Relaxed structures: I4/mmm TiGa3(112) on Fm-3m NdN(100)

1 cell of TiGa3(112) on 2 of NdN(100), with [1-10] along [001]; the film is strained by +0.9% and −3.0% in the plane and +0.6% along its normal. The learned potential PET-MAD placed the film on the substrate, for up to three pairs of terminations. DFT then relaxed up to 6 Å on each side of the interface, with the rest of the substrate held and the rest of the film rigid, and the same atoms of each slab alone.

The interface (18 Ga, 18 N, 18 Nd and 6 Ti atoms), relaxed in r2SCAN+rVV10:
60
Lattice="3.6376 3.6376 0 -3.6376 3.6376 0 0 0 50.4" pbc="T T F"
Nd 0.001 0.001 7.581
Nd 0.001 3.639 7.581
N -1.821 5.45 7.699
N 1.816 5.45 7.699
N -0.002 0.002 10.075
N -0.002 3.64 10.075
Nd -1.817 1.819 10.177
Nd -1.817 5.456 10.177
Nd 0 0 12.837
N -1.819 1.819 12.837
N 1.819 1.819 12.837
Nd 0 3.638 12.837
N 0 0 15.41
Nd -1.819 1.819 15.41
Nd 1.819 1.819 15.41
N 0 3.638 15.41
Nd 0 0 17.982
N -1.819 1.819 17.982
N 1.819 1.819 17.982
Nd 0 3.638 17.982
N 0 0 20.554
Nd -1.819 1.819 20.554
Nd 1.819 1.819 20.554
N 0 3.638 20.554
Nd 0 0 23.126
N -1.819 1.819 23.126
N 1.819 1.819 23.126
Nd 0 3.638 23.126
Nd -1.821 1.821 25.614
N -0.007 0.008 25.74
Nd 1.812 1.825 25.727
N 0.004 3.632 25.776
N -1.744 5.387 28.085
Nd 3.631 3.643 28.264
Nd -0.032 3.67 28.311
N -1.795 1.795 28.729
Ti -1.804 1.807 30.658
Ga -2.667 4.466 31.112
Ga -0.824 6.315 31.117
Ga 0.256 3.384 31.276
Ga -2.785 2.792 33.306
Ga -0.07 1.867 33.436
Ga 1.775 3.715 33.436
Ti -0.995 4.64 33.355
Ti -0.153 0.16 35.657
Ga 1.687 1.958 35.684
Ga -1.069 2.895 35.67
Ga 0.748 4.713 35.67
Ga -1.142 1.146 37.938
Ti 0.678 2.964 37.939
Ga -2.049 3.874 37.939
Ga -0.229 5.696 37.939
Ga 0.606 1.222 40.208
Ga 2.427 3.045 40.21
Ga -0.261 3.909 40.167
Ti -2.154 2.163 40.286
Ti -1.255 4.905 42.321
Ga -0.375 2.27 42.494
Ga 1.377 4.02 42.498
Ga -3.308 3.319 42.649

The strained slab of I4/mmm TiGa3(112) alone (18 Ga and 6 Ti atoms), relaxed in r2SCAN+rVV10:
24
Lattice="3.6376 3.6376 0 -3.6376 3.6376 0 0 0 25.6" pbc="T T F"
Ga 0.113 3.531 6.843
Ga 0.878 0.889 7.034
Ga 2.756 2.77 7.035
Ti -1.851 1.859 7.265
Ti -0.97 4.618 9.278
Ga -0.093 1.927 9.371
Ga -2.887 2.897 9.4
Ga 1.72 3.741 9.372
Ga 1.682 1.967 11.637
Ti -0.159 0.17 11.68
Ga -1.063 2.886 11.653
Ga 0.762 4.712 11.654
Ga -1.143 1.152 13.928
Ti 0.677 2.97 13.929
Ga -2.049 3.88 13.93
Ga -0.23 5.701 13.93
Ga 0.605 1.228 16.198
Ga 2.426 3.051 16.201
Ga -0.261 3.915 16.158
Ti -2.155 2.169 16.276
Ti -1.256 4.911 18.311
Ga -0.376 2.276 18.484
Ga 1.377 4.026 18.488
Ga -3.309 3.325 18.639
